Relaxed surfaces of AgAl2F7 (P-1)

Miller indices refer to the conventional cell with roughly a = 6.9 Å, b = 7.1 Å, c = 7.5 Å, alpha = 56.9°, beta = 90.3°, gamma = 60.8°. A slab's termination, or an adsorbate's site, needn't be the most stable one. Unless it was free, the lattice is the bulk crystal's, which may come from another functional.

A (10-1) slab (6 Ag, 12 Al and 42 F atoms), relaxed in r2SCAN with the first 25 atoms held:
60
Lattice="6.9454 0 0 -0.3968 7.1099 0 0 0 29.4939" pbc="T T F"
F 4.023 6.322 11.931
F 3.777 1.704 12.147
F 1.594 7.026 12.274
F 1.362 4.5 12.512
F 6.219 2.161 12.667
F 4.58 4.079 13.115
F 6.297 5.954 13.104
Ag 1.315 2.279 13.613
Al 4.787 2.279 13.613
Al 1.116 5.834 13.613
Al 4.589 5.834 13.613
F 4.994 0.479 14.111
F 2.881 5.714 14.121
F 3.355 2.396 14.559
F 1.267 0.058 14.714
F 0.639 4.642 14.952
F 5.798 2.854 15.079
F 5.155 5.346 15.294
Ag 6.515 0.669 16.15
Al 6.317 4.224 16.15
F 0.534 3.101 17.005
F -0.109 5.593 17.22
F 5.05 3.805 17.347
F 4.818 1.279 17.585
F 2.333 6.051 17.741
F 5.056 3.182 6.981
F 4.896 0.57 7.347
F 2.065 5.285 7.273
Ag 4.523 5.376 7.393
F 2.848 2.11 7.903
Al 4.741 2.036 8.235
F 1.324 0.235 8.279
Al 1.141 5.56 8.638
F 6.588 1.985 8.719
Al 1.365 1.952 8.785
F 6.447 5.386 8.907
F 1.387 3.728 9.145
F 4.483 3.275 9.449
F 4.323 0.794 9.775
F 2.171 6.064 10.024
F 1.944 1.5 10.388
Al 3.252 0.346 11.072
Ag 3.117 3.933 11.072
F 1.036 0.842 18.177
F 2.804 2.672 18.2
Al 1.087 2.607 18.69
Al 4.571 2.62 18.675
Al 0.907 6.146 18.707
Ag 4.371 6.15 18.657
F 6.321 2.532 19.193
F 1.153 4.351 19.208
F 6.398 6.225 19.639
F 4.278 3.93 19.797
F 4.183 1.391 20.037
F 1.873 6.773 20.142
F 1.568 2.025 20.351
Al 2.879 1.095 21.163
Ag 3.057 4.735 21.634
F 3.084 2.443 22.213
F 2.919 6.979 22.282

A (10-1) slab (12 Ag, 24 Al and 84 F atoms), relaxed in r2SCAN:
120
Lattice="7.121 0 0 0.774 13.8693 0 0 0 29.6211" pbc="T T F"
Ag 0.567 6.688 7.096
F 2.509 5.799 7.952
F 5.692 12.831 7.997
F 5.602 6.292 8.093
F 3.054 12.699 8.106
F 3.416 8.391 8.397
F 3.355 1.298 8.478
F 5.772 3.816 8.675
F 6.491 10.507 8.654
F 0.83 1.317 8.843
F 0.849 8.266 8.788
Al 4.393 13.536 8.902
F 2.143 3.581 9.097
F 2.133 10.44 9.09
Ag 5.567 8.469 9.31
F 0.49 5.433 9.39
F 0.821 12.62 9.415
Al 5.795 5.328 9.537
Al 6.328 11.904 9.534
Al 2.262 5.353 9.591
Al 2.299 8.642 9.679
Al 2.45 11.993 9.688
Ag 5.835 1.912 9.788
Al 2.089 1.998 9.758
F 4.381 11.667 9.791
F 3.993 5.015 9.985
F 5.705 13.558 10.186
F 3.122 13.659 10.241
F 2.36 6.956 10.354
F 5.78 6.589 10.71
F 3.461 2.062 10.811
F 3.584 9.178 10.794
F 0.965 2.286 11.136
F 6.335 4.126 11.147
F 1.128 9.244 11.111
F 6.687 11.268 11.177
F 1.794 4.673 11.365
F 2.107 11.606 11.396
Al 0.554 3.694 12.241
Ag 4.096 3.889 12.223
Al 0.893 10.51 12.292
Ag 4.496 10.522 12.309
F 6.509 2.544 13.094
F 6.801 9.51 13.18
F 1.894 3.097 13.336
F 7.283 4.973 13.422
F 2.23 9.993 13.384
F 7.682 11.865 13.447
F 4.781 5.411 13.745
F 5.183 12.227 13.715
F 2.218 0.6 13.831
F 2.55 7.55 13.886
F 4.224 2.131 14.248
F 5.978 0.298 14.257
F 6.383 7.258 14.358
F 4.573 9.073 14.364
Al 5.973 2.029 14.748
Al 2.423 2.04 14.762
Ag 2.589 5.495 14.811
Al 6.15 5.495 14.811
Ag 2.976 12.43 14.811
Al 6.537 12.43 14.811
Al 2.755 8.95 14.859
Al 6.326 8.961 14.873
F 0.605 1.918 15.257
F 5.917 3.732 15.263
F 0.955 8.859 15.373
F 6.322 10.692 15.364
F 2.628 3.44 15.736
F 2.96 10.391 15.79
F 0.397 5.579 15.877
F 0.77 12.632 15.906
F 2.948 0.997 16.238
F 5.017 6.017 16.199
F 5.391 12.994 16.174
F 3.284 7.894 16.285
F 5.498 1.48 16.441
F 5.79 8.446 16.527
Ag 0.682 0.468 17.312
Al 4.285 0.48 17.329
Ag 1.082 7.102 17.398
Al 4.624 7.296 17.38
F 3.845 13.253 18.225
F 3.384 6.317 18.257
F 6.386 13.591 18.444
F 4.05 1.746 18.511
F 5.964 6.864 18.474
F 4.213 8.704 18.485
F 1.594 1.812 18.828
F 1.718 8.928 18.81
F 6.519 4.401 18.912
F 2.818 4.034 19.267
F 2.831 11.2 19.38
F 7.368 11.301 19.435
F 1.185 5.976 19.636
Ag 6.464 9.078 19.833
F 1.572 13.193 19.831
Al 2.88 2.348 19.942
Al 3.09 8.992 19.863
Al 3.502 12.866 19.933
Al 2.916 5.637 20.03
Al 6.504 5.662 20.084
Al 6.745 12.955 20.087
F 4.688 5.557 20.231
F 5.132 12.239 20.206
Ag 6.732 2.522 20.311
F 3.046 0.55 20.531
F 3.035 7.409 20.524
Al 1.559 11.324 20.719
F 4.329 2.725 20.833
F 4.348 9.673 20.778
F 6.527 7.174 20.946
F 5.808 0.483 20.967
F 1.823 9.693 21.143
F 1.762 2.6 21.224
F 6.697 4.698 21.528
F 2.898 12.161 21.515
F 7.381 12.029 21.624
F 2.669 5.191 21.669
Ag 4.611 4.302 22.525

A (100) slab (4 Ag, 8 Al and 28 F atoms), relaxed in r2SCAN with the first 17 atoms held:
40
Lattice="6.9492 0 0 3.0959 6.4128 0 0 0 25.3145" pbc="T T F"
F 5.079 0.551 10.595
F 6.714 4.882 10.758
Ag 3.462 2.113 11.101
Ag 6.936 2.113 11.101
Al 5.01 5.32 11.101
Al 8.484 5.32 11.101
F 3.305 5.757 11.445
F 1.844 3.676 11.607
F 4.896 3.888 12.21
F 5.571 6.365 12.492
F 8.025 5.783 12.822
F 6.548 2.297 13.312
F 4.099 1.69 13.534
Al 5.193 3.17 13.912
Al 6.74 6.377 13.912
F 6.286 4.651 14.29
F 3.837 4.043 14.512
F 3.16 3.933 6.773
F 2.665 0.707 7.104
F 3.711 6.017 8.134
Al 1.665 1.076 8.347
Al 3.208 4.304 8.364
F 7.288 2.038 8.804
F 2.783 2.56 8.846
F 8.833 4.858 9.373
F 4.464 4.254 9.701
F 2.091 0.328 9.975
F 2.297 0.586 14.963
F 4.778 0.007 15.288
F 5.433 2.474 15.611
F 7.072 0.638 16.236
Al 1.85 0.977 16.613
Ag 3.053 4.444 16.588
Al 5.339 1.009 16.75
F 1.488 2.618 16.949
F 3.565 1.361 17.026
Ag 6.613 4.165 17.472
F 5.008 5.936 17.526
F 8.368 5.884 17.639
F 5.837 2.044 18.045

A (110) slab (8 Ag, 16 Al and 56 F atoms), relaxed in r2SCAN with the first 34 atoms held:
80
Lattice="7.0872 0 0 1.091 12.53 0 0 0 25.6856" pbc="T T F"
F 0.611 0.132 11.028
F 7.174 5.897 11.043
F 4.7 6.397 11.028
F 4.176 12.162 11.043
Al 0.172 1.815 11.432
Ag 3.715 1.815 11.432
Al 5.76 4.947 11.432
Ag 0.717 8.08 11.432
Al 4.261 8.08 11.432
Al 2.762 11.212 11.432
F 6.82 3.498 11.837
F 4.345 3.998 11.822
F 3.822 9.763 11.837
F 1.347 10.263 11.822
F 5.935 1.191 12.522
F 2.937 7.456 12.522
F 1.352 1.752 12.843
F 5.441 8.017 12.843
F 5.858 5.524 13.193
F 2.86 11.789 13.193
F 3.592 0.961 13.818
F 2.272 5.321 13.772
F 7.681 7.226 13.818
F 6.361 11.586 13.772
Al 1.85 0.702 14.254
Al 5.394 0.702 14.254
Ag 3.895 3.835 14.254
Al 2.396 6.967 14.254
Al 5.939 6.967 14.254
Ag 0.897 10.1 14.254
F 0.108 0.444 14.69
F 5.517 2.349 14.736
F 4.197 6.709 14.69
F 2.519 8.614 14.736
F 2.166 8.922 7.12
F 5.254 4.111 7.299
F 5.217 1.484 7.705
Ag 7.036 5.596 7.674
F 6.193 7.758 7.695
F 2.187 1.463 7.805
F 7.29 2.937 8.234
F 2.017 4.565 8.209
F 4.333 9.416 8.302
F 6.424 10.764 8.369
Al 5.489 2.948 8.549
Al 1.95 2.921 8.631
Al 6.109 9.137 8.645
Ag 4.863 12.477 8.568
Al 2.574 9.205 8.69
F 3.702 2.931 9.166
F 0.805 8.931 9.184
F 2.625 10.686 9.636
F 5.715 4.358 9.716
F 3.077 8.098 10.005
F 6.015 1.875 10.105
F 1.498 2.454 10.325
F 5.589 8.714 10.315
F 1.869 2.18 15.273
F 6.009 8.519 15.285
F 6.475 6.015 15.648
F 3.381 12.161 15.623
F 1.889 6.456 15.924
F 4.971 0.177 16.018
F 5.086 10.494 16.528
F 0.884 4.149 16.708
Al 2.007 2.797 16.942
Al 4.613 12.167 16.886
F 3.359 3.812 16.97
Al 6.157 9.058 16.997
Al 0.581 5.948 17.133
F 3.228 1.369 17.221
F 7.35 7.781 17.282
F 7.341 10.272 17.382
F 0.893 1.856 17.844
Ag 1.466 12.147 17.823
Ag 4.056 6.057 17.939
F 4.954 8.396 17.956
F 6.286 5.58 18.11
F 3.822 11.726 18.311
F 1.807 5.919 18.361

A (-111) slab (6 Ag, 12 Al and 42 F atoms), relaxed in r2SCAN with the first 24 atoms held:
60
Lattice="6.9492 0 0 -0.3916 10.213 0 0 0 26.7762" pbc="T T F"
F 5.079 3.276 11.168
F 5.848 0.848 11.314
F 1.353 0.544 11.909
F 6.286 8.733 11.996
F 3.618 1.628 12.449
Al 1.914 2.183 12.495
Al 5.388 2.183 12.495
F 0.209 2.737 12.541
F 6.548 6.23 12.475
Al 5.193 7.289 12.495
F 3.837 8.348 12.516
F 4.099 5.845 12.995
F 2.475 3.821 13.081
F 4.929 3.517 13.677
F 5.697 1.089 13.823
F 1.8 1.598 14.209
Al 3.645 4.612 14.26
F 5.489 7.627 14.312
Ag -0.026 9.719 14.26
Ag 3.449 9.719 14.26
F 1.592 8.136 14.698
F 2.36 5.707 14.844
F 4.814 5.404 15.44
F 3.19 3.38 15.526
F 5.077 8.124 7.395
Ag -0.333 9.781 7.377
F 1.359 8.119 7.492
F 4.492 5.805 8.483
F -0.242 6.967 9.048
Al 4.925 7.42 8.981
Al 1.498 7.518 9.07
F 3.211 7.966 9.189
F 0.572 0.738 9.329
F 1.811 5.956 9.73
F 5.47 9.072 9.689
Ag 3.489 4.259 9.774
F 1.081 8.762 10.243
Ag 0.02 4.731 10.708
Al -0.244 9.949 10.671
F 4.863 6.865 10.756
F 2.001 2.838 10.867
Al 2.25 1.895 15.917
Al 1.934 7.015 15.998
Al 5.353 7.009 15.964
F 0.127 6.547 16.073
F 3.682 7.628 16.055
F 3.59 0.921 16.213
F 1.128 0.414 16.36
F 5.899 8.728 16.657
F 1.263 2.776 16.968
F 1.559 8.41 17.246
F 2.245 5.991 17.366
Al 0.239 9.451 17.649
F 5.177 6.47 17.73
Ag 0.853 4.478 18.338
F 0.486 0.423 18.789
F -0.257 8.183 18.978
Al 5.616 6.899 19.346
F 6.525 5.596 19.872
F 4.342 7.344 20.259
